Relaxed point defects in BiIn2Se4I (Pnma)

Each is one defect in a periodic cell, named by the atoms that it adds and removes. Nearby atoms may have rearranged, and its site needn't be the most stable one. Unless it was free, the lattice is the bulk crystal's, which may come from another functional.

One interstitial S atom (Bi12I12In24SSe48, charge -2), relaxed in r2SCAN+rVV10:
97
Lattice="0 -12.305 0 -13.7061 0 0 0 0 -16.8201" pbc="T T T"
In -3.461 -11.306 -16.747
In -3.462 -7.144 -16.748
Se -8.405 -3.079 -16.575
Se -8.37 -11.3 -16.53
Se -8.371 -7.148 -16.541
Se -1.324 -5.258 -16.206
Se -1.317 -0.894 -16.201
Se -1.411 -9.229 -16.13
Bi -13.231 -3.072 -14.983
Bi -13.106 -11.274 -14.945
Bi -13.105 -7.175 -14.943
In -5.313 -9.229 -14.482
Se -11.195 -9.223 -14.415
Se -11.28 -5.076 -14.435
Se -11.281 -1.072 -14.435
In -5.038 -4.923 -14.283
Se -3.041 -3.076 -14.293
In -5.024 -1.223 -14.277
Se -3.74 -11.266 -13.989
Se -3.747 -7.183 -13.989
S -6.492 -3.068 -13.603
I -7.666 -9.213 -13.163
I -8.048 -5.625 -12.656
I -8.02 -0.484 -12.691
I -0.931 -9.223 -12.176
I -0.837 -5.13 -12.151
I -0.838 -1.022 -12.157
Se -10.702 -3.078 -11.153
Se -10.859 -11.194 -11.127
Se -10.857 -7.276 -11.12
Se -4.536 -5.114 -10.916
Se -4.534 -1.04 -10.916
Se -4.515 -9.232 -10.828
Bi -6.489 -3.083 -10.779
In -12.251 -5.13 -10.676
In -12.256 -1.031 -10.675
In -12.474 -9.235 -10.521
Bi -6.418 -11.313 -10.328
Bi -6.424 -7.15 -10.334
Se -8.374 -9.232 -9.057
Se -8.378 -5.168 -9.029
Se -8.381 -0.989 -9.038
Se -1.666 -11.333 -8.754
Se -1.674 -3.088 -8.753
Se -1.671 -7.135 -8.749
In -10.372 -11.292 -8.403
In -3.39 -9.236 -8.422
In -10.372 -7.171 -8.398
In -3.517 -5.081 -8.38
In -10.379 -3.078 -8.403
In -3.506 -1.089 -8.384
Se -12.157 -5.123 -8.066
Se -12.159 -1.035 -8.064
Se -12.147 -9.233 -7.947
Se -5.487 -3.08 -7.9
Se -5.395 -11.305 -7.728
Se -5.396 -7.159 -7.73
Bi -7.391 -9.233 -6.516
Bi -7.358 -5.123 -6.531
Bi -7.358 -1.038 -6.539
In -1.502 -11.308 -6.15
In -1.511 -7.161 -6.146
In -1.495 -3.082 -6.15
Se -9.242 -11.279 -5.958
Se -9.243 -7.188 -5.951
Se -9.252 -3.079 -5.982
Se -3.025 -9.237 -5.669
Se -3.039 -5.114 -5.613
Se -3.036 -1.046 -5.618
I -12.877 -11.287 -4.696
I -12.881 -7.18 -4.703
I -12.864 -3.08 -4.724
I -5.956 -11.291 -3.709
I -5.954 -7.174 -3.711
I -5.966 -3.081 -3.705
Se -9.838 -9.229 -2.785
Se -9.885 -5.138 -2.809
Se -9.881 -1.01 -2.802
Se -2.386 -11.27 -2.4
Se -2.387 -7.192 -2.403
In -8.342 -3.076 -2.361
Se -2.313 -3.076 -2.387
In -8.3 -11.287 -2.318
In -8.305 -7.167 -2.33
Bi -0.513 -9.228 -1.872
Bi -0.436 -5.181 -1.922
Bi -0.433 -0.969 -1.919
Se -12.154 -11.248 -0.683
Se -12.157 -7.207 -0.683
Se -12.223 -3.076 -0.71
Se -5.196 -9.227 -0.27
Se -5.234 -5.137 -0.157
Se -5.232 -1.011 -0.152
In -3.548 -3.075 -0.078
In -10.109 -9.225 -0.014
In -10.167 -5.119 -0.037
In -10.16 -1.033 -0.032

One interstitial S atom (Bi12I12In24SSe48), relaxed in r2SCAN+rVV10:
97
Lattice="0 -12.305 0 -13.7061 0 0 0 0 -16.8201" pbc="T T T"
In -3.42 -11.186 -16.802
In -10.206 -9.259 -16.752
In -10.397 -5.276 -16.798
In -10.441 -0.956 -16.803
Se -7.369 -2.817 -16.585
Se -8.508 -11.361 -16.426
Se -8.479 -7.17 -16.406
Se -1.513 -9.198 -16.265
Se -1.509 -5.146 -16.179
Se -1.493 -1.014 -16.167
S -9.385 -3.126 -15.795
Bi -13.31 -11.264 -14.876
Bi -13.301 -7.194 -14.874
Bi -13.325 -3.076 -14.899
In -5.435 -5.145 -14.615
In -5.369 -0.983 -14.608
In -5.398 -9.227 -14.509
Se -11.39 -9.23 -14.362
Se -11.496 -5.188 -14.31
Se -11.51 -0.954 -14.296
Se -3.864 -7.172 -14.058
Se -3.889 -3.086 -14.101
Se -3.814 -11.255 -14.047
I -7.725 -9.241 -13.063
I -7.705 -5.143 -13.08
I -7.656 -0.992 -13.082
I -0.902 -9.225 -12.134
I -0.945 -5.133 -12.112
I -0.951 -1.023 -12.107
Se -10.708 -11.281 -11.184
Se -10.706 -7.176 -11.184
Se -10.72 -3.076 -11.205
Se -4.464 -9.229 -10.81
Se -4.47 -5.126 -10.817
In -12.278 -1.024 -10.751
Se -4.47 -1.023 -10.815
In -12.255 -9.228 -10.729
In -12.276 -5.129 -10.749
Bi -6.348 -11.278 -10.286
Bi -6.346 -7.18 -10.289
Bi -6.35 -3.075 -10.307
Se -8.351 -9.229 -9.083
Se -8.352 -5.13 -9.103
Se -8.353 -1.025 -9.105
Se -1.593 -11.277 -8.72
Se -1.593 -7.18 -8.712
Se -1.591 -3.077 -8.71
In -10.398 -3.073 -8.454
In -10.406 -11.285 -8.434
In -3.358 -9.229 -8.381
In -10.4 -7.173 -8.432
In -3.354 -5.129 -8.392
In -3.354 -1.025 -8.388
Se -12.161 -9.228 -8.119
Se -12.16 -5.122 -8.132
Se -12.167 -1.03 -8.131
Se -5.411 -3.076 -7.754
Se -5.405 -11.283 -7.728
Se -5.406 -7.182 -7.731
Bi -7.414 -1.033 -6.55
Bi -7.412 -9.233 -6.531
Bi -7.411 -5.121 -6.55
In -1.463 -11.282 -6.115
In -1.472 -7.179 -6.103
In -1.471 -3.077 -6.104
Se -9.292 -11.288 -6.002
Se -9.286 -7.174 -5.997
Se -9.297 -3.082 -6.014
Se -3.022 -9.234 -5.638
Se -3.027 -5.129 -5.645
Se -3.021 -1.02 -5.64
I -12.835 -11.284 -4.683
I -12.832 -7.174 -4.689
I -12.854 -3.077 -4.654
I -5.921 -3.078 -3.89
I -6.054 -11.288 -3.732
I -6.025 -7.196 -3.737
Se -9.865 -9.228 -2.671
Se -9.82 -1.118 -2.661
Se -9.746 -5.044 -2.618
Se -2.406 -11.254 -2.473
Se -2.407 -7.2 -2.5
Se -2.414 -3.092 -2.444
In -8.33 -11.309 -2.213
In -8.282 -7.188 -2.193
In -8.1 -3.047 -2.245
Bi -0.555 -9.228 -2.023
Bi -0.543 -5.133 -1.912
Bi -0.544 -1.046 -1.904
Se -12.297 -11.28 -0.62
Se -12.287 -7.186 -0.622
Se -12.382 -3.078 -0.644
Se -5.186 -5.225 -0.401
Se -5.083 -0.927 -0.408
Se -5.325 -9.265 -0.306
In -3.501 -7.254 -0.022
In -3.479 -3.102 0.002

One interstitial S atom (Bi12I12In24SSe48, charge +2), relaxed in r2SCAN+rVV10:
97
Lattice="0 -12.305 0 -13.7061 0 0 0 0 -16.8201" pbc="T T T"
In -3.527 -11.217 -16.752
Se -5.539 -4.832 -16.675
In -3.506 -2.93 -16.693
Se -8.435 -11.274 -16.595
In -3.186 -7.407 -16.586
Se -8.468 -7.101 -16.628
Se -1.355 -9.313 -16.163
Se -1.593 -5.131 -16.158
Se -1.445 -0.992 -16.126
S -7.068 -3.534 -15.699
Bi -13.109 -11.302 -14.862
Bi -13.125 -7.178 -14.896
Bi -13.164 -3.079 -14.927
Se -11.24 -5.119 -14.477
Se -11.235 -1.07 -14.466
In -5.407 -0.989 -14.485
Se -11.239 -9.203 -14.441
In -5.361 -9.216 -14.41
Se -3.802 -11.263 -14.007
Se -3.637 -7.286 -13.903
In -5.024 -5.124 -13.873
Se -3.685 -2.913 -13.923
I -7.717 -9.275 -13.072
I -7.729 -1.071 -13.056
I -7.6 -5.338 -12.867
I -0.82 -5.126 -12.16
I -0.794 -1.02 -12.169
I -0.784 -9.24 -12.147
Se -10.626 -11.283 -11.166
Se -10.638 -7.176 -11.168
Se -10.666 -3.087 -11.246
Se -4.419 -9.236 -10.808
Se -4.428 -5.15 -10.822
Se -4.416 -1.019 -10.818
In -12.18 -9.233 -10.686
In -12.207 -5.136 -10.707
In -12.188 -1.022 -10.71
Bi -6.293 -11.28 -10.287
Bi -6.323 -7.203 -10.253
Bi -6.302 -3.069 -10.272
Se -8.281 -9.24 -9.068
Se -8.286 -5.109 -9.057
Se -8.285 -1.065 -9.07
Se -1.507 -11.296 -8.732
Se -1.514 -7.164 -8.73
Se -1.516 -3.087 -8.722
In -10.311 -3.079 -8.52
In -10.339 -11.277 -8.407
In -3.235 -9.237 -8.424
In -10.331 -7.176 -8.417
In -3.278 -5.125 -8.371
In -3.277 -1.035 -8.413
Se -12.091 -9.228 -8.076
Se -12.066 -5.101 -8.093
Se -12.064 -1.052 -8.097
Se -5.34 -11.286 -7.744
Se -5.317 -7.16 -7.718
Se -5.308 -3.105 -7.744
Bi -7.241 -0.994 -6.558
Bi -7.319 -9.239 -6.528
Bi -7.248 -5.176 -6.545
In -1.45 -11.288 -6.119
In -1.457 -7.182 -6.119
In -1.45 -3.073 -6.111
Se -9.179 -11.307 -6.001
Se -9.189 -7.183 -6.007
Se -9.143 -3.069 -6.01
Se -3.012 -9.236 -5.675
Se -3.011 -1.025 -5.657
Se -2.988 -5.127 -5.613
I -12.851 -11.259 -4.659
I -12.874 -7.179 -4.643
I -12.86 -3.06 -4.633
I -5.983 -11.273 -3.718
I -5.996 -7.144 -3.692
I -6.021 -3.077 -3.642
In -8.724 -3.098 -3.295
Se -10.117 -5.249 -2.954
Se -10.073 -0.918 -2.863
Se -9.951 -9.238 -2.815
In -8.362 -11.271 -2.404
Se -2.469 -11.252 -2.4
In -8.405 -7.166 -2.433
Se -2.519 -3.042 -2.358
Se -2.507 -7.18 -2.349
Bi -0.578 -9.225 -1.999
Bi -0.629 -5.1 -1.909
Bi -0.592 -1.008 -1.899
Se -12.296 -11.245 -0.664
Se -12.334 -7.169 -0.696
Se -12.305 -3.077 -0.695
Se -8.65 -3.091 -0.331
Se -5.27 -0.9 -0.276
Se -5.247 -9.077 -0.201
In -10.382 -5.227 -0.195
In -10.168 -9.192 -0.074
In -10.344 -0.835 -0.141

One interstitial S atom (Bi12I12In24SSe48, charge +4), relaxed in r2SCAN+rVV10:
97
Lattice="0 -12.305 0 -13.7061 0 0 0 0 -16.8201" pbc="T T T"
In -10.076 -9.196 -16.805
Se -8.32 -11.253 -16.503
Se -8.401 -7.071 -16.516
Se -8.422 -3.127 -16.523
Se -1.484 -5.104 -16.182
Se -1.343 -9.149 -16.108
Se -1.335 -1.062 -16.092
Bi -13.32 -2.878 -14.985
Bi -13.082 -11.255 -14.902
Bi -13.349 -7.327 -14.924
In -5.477 -9.195 -14.652
In -5.444 -1.016 -14.673
In -5.392 -5.088 -14.646
Se -3.85 -11.254 -14.397
Se -11.256 -9.167 -14.396
Se -11.249 -1.037 -14.412
Se -3.892 -7.18 -14.187
Se -3.846 -3.024 -14.194
I -7.726 -9.197 -13.091
I -7.65 -5.046 -13.128
I -7.688 -0.956 -13.131
Se -11 -6.048 -12.697
I -1.066 -9.303 -12.375
I -1.239 -5.293 -12.341
S -11.838 -4.093 -12.072
I -0.757 -1.249 -12.145
Se -11.021 -11.041 -11.13
Se -10.241 -2.823 -11.122
Se -4.447 -9.188 -10.898
Se -4.481 -5.095 -10.854
Se -4.423 -1.01 -10.934
Se -11.557 -7.391 -10.822
In -12.149 -0.988 -10.704
Bi -6.33 -11.239 -10.399
Bi -6.35 -7.139 -10.366
Bi -6.329 -3.036 -10.402
In -13.178 -9.82 -10.191
In -13.499 -5.521 -9.992
Se -8.374 -9.199 -9.122
Se -8.357 -5.167 -9.098
Se -8.351 -0.956 -9.148
Se -1.496 -11.212 -8.889
Se -1.518 -3.168 -8.83
Se -1.582 -7.134 -8.74
In -10.355 -11.188 -8.451
In -3.405 -1.132 -8.492
In -3.483 -9.299 -8.426
In -10.287 -7.069 -8.385
In -3.451 -5.087 -8.364
In -10.389 -3.035 -8.356
Se -12.131 -0.991 -8.099
Se -12.109 -9.099 -7.924
Se -12.079 -5.035 -7.882
Se -5.334 -11.299 -7.845
Se -5.347 -7.175 -7.812
Se -5.388 -3.055 -7.823
Bi -7.368 -9.24 -6.561
Bi -7.406 -1.01 -6.557
Bi -7.366 -5.161 -6.521
In -1.267 -11.225 -6.258
In -1.304 -3.097 -6.205
In -1.38 -7.121 -6.088
Se -9.253 -11.259 -6.01
Se -9.217 -7.201 -5.954
Se -9.217 -3.067 -5.993
Se -2.84 -0.982 -5.861
Se -2.897 -9.225 -5.766
Se -2.94 -5.076 -5.656
I -12.797 -11.236 -4.623
I -12.799 -7.128 -4.594
I -12.793 -2.991 -4.609
I -5.901 -7.165 -3.863
I -5.918 -3.043 -3.877
I -5.957 -11.26 -3.831
Se -9.67 -5.105 -2.993
Se -9.796 -1.005 -2.752
Se -9.802 -9.183 -2.731
Se -2.323 -7.207 -2.43
Se -2.319 -2.99 -2.436
Se -2.265 -11.251 -2.304
In -8.247 -11.246 -2.311
In -8.169 -7.179 -2.332
In -8.182 -3.022 -2.34
Bi -0.39 -9.177 -1.86
Bi -0.47 -5.102 -1.885
Bi -0.38 -1.029 -1.863
Se -12.136 -11.246 -0.63
Se -12.124 -7.012 -0.551
Se -12.123 -3.144 -0.617
Se -5.408 -9.079 -0.467
Se -5.399 -1.128 -0.482
In -10.132 -5.106 -0.383
Se -5.32 -5.1 -0.447
In -3.947 -11.249 -0.29
In -3.549 -7.097 -0.083
In -3.541 -3.114 -0.095
In -10.084 -0.989 -0.008

One interstitial S atom (Bi12I12In24SSe48, charge -1, atomic moments summing to 0.7 μB), relaxed in r2SCAN+rVV10:
97
Lattice="0 -12.305 0 -13.7061 0 0 0 0 -16.8201" pbc="T T T"
In -3.495 -11.318 -16.721
In -3.493 -7.137 -16.721
Se -8.403 -11.273 -16.586
Se -8.405 -7.178 -16.586
Se -8.422 -3.077 -16.552
Se -1.359 -5.225 -16.178
Se -1.356 -0.923 -16.179
Se -1.434 -9.227 -16.113
Bi -13.136 -11.279 -14.952
Bi -13.135 -7.175 -14.95
Bi -13.22 -3.072 -14.977
Se -11.232 -9.226 -14.433
In -5.28 -9.228 -14.433
Se -11.283 -5.088 -14.436
Se -11.283 -1.057 -14.431
In -5.172 -4.924 -14.26
In -5.186 -1.226 -14.259
Se -3.189 -3.071 -14.24
Se -3.768 -11.3 -13.969
Se -3.765 -7.158 -13.966
S -6.64 -3.087 -13.396
I -7.748 -9.222 -13.158
I -7.833 -5.937 -13.054
I -7.827 -0.216 -13.06
I -0.895 -9.23 -12.171
I -0.837 -5.134 -12.156
I -0.835 -1.024 -12.157
Se -10.66 -3.081 -11.172
Se -10.762 -11.233 -11.145
Se -10.763 -7.227 -11.146
Se -4.485 -5.124 -10.856
Se -4.491 -1.034 -10.855
Se -4.496 -9.23 -10.811
In -12.238 -5.122 -10.713
In -12.234 -1.036 -10.717
In -12.36 -9.23 -10.63
Bi -6.366 -3.083 -10.501
Bi -6.378 -11.297 -10.257
Bi -6.375 -7.165 -10.256
Se -8.344 -9.229 -9.059
Se -8.359 -5.153 -9.08
Se -8.358 -1.004 -9.084
Se -1.625 -11.309 -8.739
Se -1.627 -7.154 -8.733
Se -1.626 -3.082 -8.732
In -10.386 -11.291 -8.413
In -3.35 -9.233 -8.399
In -10.383 -7.169 -8.413
In -3.423 -5.102 -8.361
In -10.397 -3.077 -8.424
In -3.419 -1.06 -8.365
Se -12.158 -5.125 -8.099
Se -12.161 -1.031 -8.102
Se -12.149 -9.23 -8.037
Se -5.403 -3.078 -7.784
Se -5.384 -11.292 -7.704
Se -5.382 -7.173 -7.7
Bi -7.371 -1.037 -6.552
Bi -7.396 -9.234 -6.503
Bi -7.371 -5.122 -6.549
In -1.471 -11.297 -6.129
In -1.472 -7.169 -6.123
In -1.468 -3.077 -6.123
Se -9.258 -11.292 -5.986
Se -9.256 -7.176 -5.984
Se -9.264 -3.079 -6.016
Se -3.006 -9.233 -5.651
Se -3.01 -5.121 -5.61
Se -3.013 -1.035 -5.612
I -12.858 -11.281 -4.684
I -12.857 -7.175 -4.682
I -12.851 -3.076 -4.688
I -5.967 -11.287 -3.734
I -5.971 -7.172 -3.732
I -5.991 -3.076 -3.745
Se -9.871 -9.227 -2.835
Se -9.891 -5.122 -2.811
Se -9.886 -1.024 -2.803
In -8.328 -11.278 -2.363
Se -2.424 -11.279 -2.375
In -8.333 -7.174 -2.365
Se -2.426 -7.18 -2.377
Se -2.366 -3.076 -2.369
In -8.334 -3.076 -2.337
Bi -0.556 -9.227 -1.858
Bi -0.48 -5.167 -1.902
Bi -0.477 -0.983 -1.902
Se -12.192 -11.253 -0.689
Se -12.194 -7.2 -0.689
Se -12.239 -3.076 -0.704
Se -5.222 -9.227 -0.226
In -10.169 -9.226 -0.057
Se -5.289 -5.133 -0.122
Se -5.292 -1.02 -0.123
In -10.178 -5.127 -0.043
In -3.588 -3.075 -0.045
In -10.173 -1.025 -0.037

One interstitial S atom (Bi12I12In24SSe48, charge +1, atomic moments summing to 0.7 μB), relaxed in r2SCAN+rVV10:
97
Lattice="0 -12.305 0 -13.7061 0 0 0 0 -16.8201" pbc="T T T"
In -3.46 -11.172 -16.77
In -10.215 -9.245 -16.786
In -3.478 -7.268 -16.766
In -3.459 -3.076 -16.753
Se -7.291 -3.017 -16.796
Se -8.51 -11.351 -16.472
Se -8.507 -7.143 -16.46
Se -1.491 -9.218 -16.232
Se -1.518 -5.144 -16.169
Se -1.506 -0.999 -16.165
S -9.256 -3.113 -15.875
Bi -13.272 -11.268 -14.89
Bi -13.27 -7.192 -14.878
Bi -13.307 -3.077 -14.902
In -5.413 -9.226 -14.463
In -5.311 -0.976 -14.454
Se -11.368 -9.227 -14.383
Se -11.44 -5.158 -14.362
In -5.321 -5.152 -14.42
Se -11.44 -0.991 -14.36
Se -3.784 -11.224 -14.015
Se -3.799 -7.218 -14.007
Se -3.802 -3.068 -14.023
I -7.751 -9.232 -13.066
I -7.701 -5.141 -13.086
I -7.689 -1.014 -13.11
I -0.881 -9.225 -12.148
I -0.913 -5.131 -12.128
I -0.91 -1.023 -12.139
Se -10.72 -11.288 -11.175
Se -10.717 -7.173 -11.177
Se -10.73 -3.076 -11.191
Se -4.478 -9.229 -10.819
Se -4.482 -5.132 -10.823
Se -4.477 -1.018 -10.826
In -12.259 -9.229 -10.708
In -12.279 -5.127 -10.705
In -12.284 -1.028 -10.703
Bi -6.355 -11.277 -10.282
Bi -6.359 -7.184 -10.281
Bi -6.357 -3.074 -10.303
Se -8.355 -9.231 -9.072
Se -8.357 -5.124 -9.096
Se -8.36 -1.031 -9.096
Se -1.59 -11.279 -8.741
Se -1.592 -7.18 -8.739
Se -1.588 -3.076 -8.733
In -10.405 -11.28 -8.423
In -3.355 -9.231 -8.395
In -10.397 -7.176 -8.425
In -3.353 -5.128 -8.4
In -10.392 -3.075 -8.438
In -3.352 -1.026 -8.402
Se -12.162 -9.227 -8.098
Se -12.154 -5.124 -8.094
Se -12.159 -1.03 -8.093
Se -5.399 -3.079 -7.763
Se -5.395 -11.28 -7.737
Se -5.393 -7.183 -7.737
Bi -7.393 -5.134 -6.556
Bi -7.394 -1.026 -6.557
Bi -7.406 -9.231 -6.527
In -1.458 -11.279 -6.137
In -1.462 -7.179 -6.136
In -1.462 -3.077 -6.128
Se -9.278 -11.29 -5.995
Se -9.279 -7.176 -5.992
Se -9.268 -3.082 -5.999
Se -3.012 -5.131 -5.651
Se -3.009 -1.021 -5.653
Se -3.011 -9.23 -5.645
I -12.857 -11.279 -4.66
I -12.858 -7.167 -4.659
I -12.872 -3.075 -4.629
I -5.886 -3.089 -3.905
I -6.031 -11.295 -3.712
I -6.027 -7.181 -3.713
Se -9.903 -9.231 -2.702
Se -9.832 -5.076 -2.693
Se -9.85 -1.091 -2.704
In -8.198 -3.077 -2.487
Se -2.468 -11.264 -2.441
Se -2.479 -7.185 -2.442
Se -2.468 -3.081 -2.409
In -8.336 -11.283 -2.26
In -8.32 -7.193 -2.247
Bi -0.606 -9.228 -2.02
Bi -0.586 -5.128 -1.922
Bi -0.584 -1.036 -1.919
Se -12.325 -11.269 -0.656
Se -12.385 -3.074 -0.661
Se -12.323 -7.188 -0.648
Se -5.339 -9.227 -0.262
Se -5.174 -0.945 -0.274
Se -5.229 -5.179 -0.248
In -10.436 -5.261 -0.042
In -10.448 -0.932 -0.044

One interstitial S atom (Bi12I12In24SSe48, charge +3, atomic moments summing to 0.7 μB), loosely relaxed in r2SCAN+rVV10:
97
Lattice="0 -12.305 0 -13.7061 0 0 0 0 -16.8201" pbc="T T T"
In -3.522 -11.203 -16.74
Se -8.469 -7.107 -16.654
Se -8.424 -11.272 -16.596
In -3.175 -7.417 -16.595
Se -5.586 -4.857 -16.636
In -3.433 -2.904 -16.65
Se -1.345 -9.314 -16.174
Se -1.581 -5.134 -16.158
Se -1.424 -0.987 -16.116
S -7.03 -3.48 -15.733
Bi -13.126 -7.189 -14.886
Bi -13.157 -3.084 -14.915
Bi -13.101 -11.291 -14.831
Se -11.227 -5.125 -14.494
Se -11.223 -9.204 -14.45
In -5.365 -9.199 -14.407
Se -11.233 -1.068 -14.442
In -5.327 -0.926 -14.387
Se -3.747 -11.203 -13.988
Se -3.631 -7.277 -13.922
Se -3.652 -2.911 -13.921
In -5 -5.114 -13.76
I -7.716 -9.253 -13.064
I -7.713 -1.05 -13.072
I -7.663 -5.263 -12.996
I -0.809 -5.135 -12.181
I -0.796 -1.014 -12.17
I -0.776 -9.237 -12.146
Se -10.669 -3.082 -11.254
Se -10.617 -11.288 -11.163
Se -10.634 -7.17 -11.178
Se -4.469 -5.141 -10.862
Se -4.431 -9.233 -10.812
Se -4.427 -1.016 -10.827
In -12.166 -9.232 -10.694
In -12.206 -5.135 -10.712
In -12.192 -1.018 -10.709
Bi -6.305 -11.277 -10.289
Bi -6.345 -7.22 -10.268
Bi -6.329 -3.048 -10.277
Se -8.281 -9.234 -9.062
Se -8.297 -5.106 -9.069
Se -8.291 -1.062 -9.067
Se -1.503 -11.3 -8.728
Se -1.528 -7.154 -8.735
Se -1.532 -3.098 -8.732
In -10.32 -3.084 -8.532
In -10.35 -11.281 -8.403
In -3.228 -9.243 -8.433
In -10.335 -7.172 -8.422
In -3.297 -5.126 -8.372
In -3.277 -1.034 -8.418
Se -12.09 -9.225 -8.081
Se -12.073 -5.103 -8.098
Se -12.069 -1.059 -8.095
Se -5.34 -11.286 -7.754
Se -5.323 -7.144 -7.753
Se -5.309 -3.108 -7.767
Bi -7.244 -5.173 -6.561
Bi -7.236 -0.98 -6.56
Bi -7.319 -9.235 -6.522
In -1.461 -11.294 -6.111
In -1.466 -7.177 -6.119
In -1.462 -3.082 -6.118
Se -9.175 -11.3 -5.999
Se -9.187 -7.177 -6.01
Se -9.139 -3.064 -6.019
Se -3.021 -9.235 -5.682
Se -3.022 -1.035 -5.658
Se -3.003 -5.129 -5.606
I -12.86 -11.278 -4.652
I -12.879 -7.197 -4.641
I -12.883 -3.073 -4.616
I -5.979 -11.291 -3.72
I -5.991 -7.158 -3.714
I -6.022 -3.092 -3.615
In -8.727 -3.125 -3.345
Se -10.119 -5.262 -2.945
Se -9.95 -9.259 -2.826
Se -10.054 -0.958 -2.812
In -8.398 -7.188 -2.462
In -8.35 -11.286 -2.405
Se -2.483 -11.273 -2.393
Se -2.512 -7.176 -2.353
Se -2.532 -3.056 -2.332
Bi -0.597 -9.23 -2.025
Bi -0.623 -5.106 -1.915
Bi -0.589 -1.011 -1.902
Se -12.311 -11.252 -0.653
Se -12.352 -7.202 -0.699
Se -12.284 -3.085 -0.684
Se -8.64 -3.078 -0.308
Se -5.249 -9.083 -0.2
In -10.427 -5.282 -0.219
Se -5.256 -0.925 -0.198
In -10.175 -9.205 -0.093
In -10.359 -0.803 -0.103
